Relaxed surfaces of HfGe2 (P6222)

Miller indices refer to the conventional cell with roughly a = 5.2 Å, c = 6.9 Å. A slab's termination, or an adsorbate's site, needn't be the most stable one. Unless it was free, the lattice is the bulk crystal's, which may come from another functional.

A (10-11) slab (18 Ge and 9 Hf atoms), relaxed in r2SCAN:
27
Lattice="5.1032 0 0 2.5516 8.2909 0 0 0 26.2347" pbc="T T F"
Ge 3.797 6.477 7.821
Ge 5.16 4.271 8.115
Ge 3.714 1.501 8.815
Hf 6.376 7.071 8.803
Hf 2.602 4.047 9.334
Hf 1.232 0.793 9.938
Ge 3.895 6.373 10.284
Ge 5.129 3.185 10.507
Ge 3.827 0.044 11.237
Ge 6.34 5.574 11.214
Ge 2.555 2.363 11.816
Hf 3.824 4.736 12.475
Ge 3.856 7.578 12.553
Hf 5.08 1.601 13.117
Ge 1.304 3.915 13.681
Hf 6.376 6.757 13.76
Ge 2.555 0.838 14.418
Ge 3.827 3.157 14.998
Ge 3.789 5.919 15.02
Ge 0.025 0.016 15.728
Ge 6.447 5.119 15.951
Hf 1.232 2.409 16.296
Hf 5.154 7.446 16.901
Ge 3.714 1.701 17.42
Hf 3.825 4.421 17.432
Ge 2.609 7.221 18.12
Ge 6.349 5.015 18.414

A (10-11) slab (18 Ge and 9 Hf atoms), relaxed in r2SCAN with the first 12 atoms held:
27
Lattice="5.1032 0 0 2.5516 8.2909 0 0 0 25.5861" pbc="T T F"
Ge 3.81 3.192 10.591
Ge 3.81 5.945 10.608
Ge 5.103 0.02 11.239
Hf 1.276 2.401 11.846
Ge 6.396 5.17 11.837
Hf 5.103 7.536 12.469
Ge 3.845 1.611 13.1
Hf 3.827 4.38 13.092
Ge 2.552 6.761 13.698
Ge 1.258 0.836 14.33
Ge 1.258 3.589 14.347
Ge 5.103 5.955 14.978
Ge 2.495 2.268 7.642
Hf 3.823 4.744 8.225
Ge 3.691 7.425 8.194
Hf 5.101 1.617 8.754
Ge 1.253 4.071 8.923
Hf 6.33 6.739 9.391
Ge 2.546 0.842 9.854
Hf 3.786 0.066 15.532
Ge 3.838 2.829 15.501
Hf 2.521 5.194 16.242
Ge 3.931 7.554 16.747
Hf 1.281 1.965 16.823
Ge 5.049 4.48 17.367
Ge 3.814 2.173 17.987
Ge 7.169 7.956 18.215

A (10-10) slab (36 Ge and 18 Hf atoms), relaxed in r2SCAN:
54
Lattice="7.0147 0 0 0 10.2064 0 0 0 28.2585" pbc="T T F"
Hf 4.675 7.662 7.779
Ge 2.168 6.696 8.057
Ge 0.163 8.632 8.075
Ge 2.695 1.5 8.699
Ge 6.647 3.621 8.726
Ge 4.62 5.159 8.889
Ge 4.726 10.176 8.891
Hf 0.046 1.123 9.666
Hf 2.3 3.993 9.673
Hf 6.973 6.317 9.704
Hf 2.386 8.999 9.699
Ge 4.673 2.552 10.564
Ge 4.673 7.653 10.563
Ge 7.013 8.858 11.133
Ge 2.332 6.464 11.158
Ge 2.28 1.266 11.26
Ge 0.072 3.84 11.279
Hf 4.699 0.011 11.866
Hf 4.655 5.1 11.873
Ge 6.997 1.302 12.607
Ge 2.372 3.808 12.626
Ge 7.012 6.409 12.65
Ge 2.337 8.904 12.628
Ge 4.672 2.56 13.436
Ge 4.686 7.647 13.395
Hf 2.322 1.276 14.129
Hf 0.021 3.81 14.113
Hf 2.325 6.379 14.129
Hf 0.021 8.948 14.146
Ge 4.672 10.198 14.822
Ge 4.686 5.111 14.864
Ge 2.337 3.854 15.63
Ge 7.012 6.349 15.609
Ge 2.372 8.95 15.632
Ge 6.997 1.25 15.651
Hf 4.699 2.541 16.392
Hf 4.655 7.658 16.385
Ge 2.28 1.286 16.999
Ge 0.072 8.918 16.979
Ge 7.013 3.9 17.126
Ge 2.332 6.294 17.101
Ge 4.673 -0.001 17.694
Ge 4.673 5.105 17.696
Hf 0.046 1.428 18.592
Hf 2.386 3.759 18.56
Hf 6.973 6.441 18.555
Hf 2.3 8.765 18.585
Ge 4.726 2.582 19.367
Ge 4.62 7.599 19.369
Ge 6.647 9.137 19.533
Ge 2.695 1.051 19.559
Ge 0.163 4.126 20.184
Ge 2.168 6.062 20.202
Hf 4.675 5.096 20.479

A (11-21) slab (30 Ge and 15 Hf atoms), relaxed in r2SCAN:
45
Lattice="8.6746 0 0 4.1714 7.6058 0 0 0 25.4234" pbc="T T F"
Ge 8.286 5.813 7.444
Ge 1.461 0.592 7.744
Ge 7.671 1.391 7.755
Hf 9.75 3.276 7.782
Ge 4.839 5.863 7.764
Hf 6.549 3.806 8.017
Ge 3.822 3.001 8.338
Ge 10.903 5.621 8.311
Hf 5.232 0.502 8.392
Hf 6.856 6.574 9.891
Ge 8.326 4.121 10.031
Ge 1.231 1.513 10.136
Ge 4.919 4.617 10.239
Hf 12.116 7.159 10.176
Ge 6.522 2.083 10.271
Ge 3.806 1.407 10.631
Hf 2.32 3.903 10.706
Ge 9.49 6.433 10.758
Hf 8.3 2.329 12.329
Ge 6.827 4.884 12.268
Ge 5.305 7.38 12.317
Ge 6.462 0.314 12.712
Hf 4.934 2.894 12.712
Ge 3.405 5.477 12.712
Ge 9.496 4.726 13.107
Hf 7.982 7.276 13.094
Ge 2.279 2.191 13.156
Ge 8.314 0.601 14.666
Hf 5.307 5.671 14.717
Ge 6.78 3.167 14.792
Ge 4.881 1.112 15.152
Ge 3.431 3.736 15.184
Hf 10.587 6.253 15.248
Ge 7.926 5.477 15.287
Ge 2.227 0.51 15.392
Hf 9.457 2.979 15.533
Hf 6.887 1.482 17.031
Ge 5.375 3.921 17.086
Ge 3.844 6.577 17.112
Hf 3.357 1.916 17.407
Hf 6.454 6.461 17.641
Ge 11.051 4.405 17.659
Ge 8.622 4.832 17.679
Ge 9.107 7.377 17.669
Ge 0.762 1.359 17.98

A (0001) slab (12 Ge and 6 Hf atoms), relaxed in r2SCAN:
18
Lattice="5.1032 0 0 -2.5516 4.4195 0 0 0 26.6912" pbc="T T F"
Hf 2.552 0 7.549
Ge 0.012 1.522 7.47
Ge 2.54 2.897 7.47
Ge 3.872 0.717 9.811
Ge -1.32 3.702 9.811
Hf 1.276 2.21 9.868
Ge 1.263 0.721 12.189
Hf -1.276 2.21 12.153
Ge 1.288 3.699 12.189
Hf 2.552 0 14.538
Ge -0.007 1.454 14.502
Ge 2.559 2.965 14.502
Hf 1.276 2.21 16.824
Ge 3.866 0.708 16.88
Ge -1.315 3.712 16.88
Hf -1.276 2.21 19.143
Ge 1.312 0.771 19.221
Ge 1.239 3.648 19.221
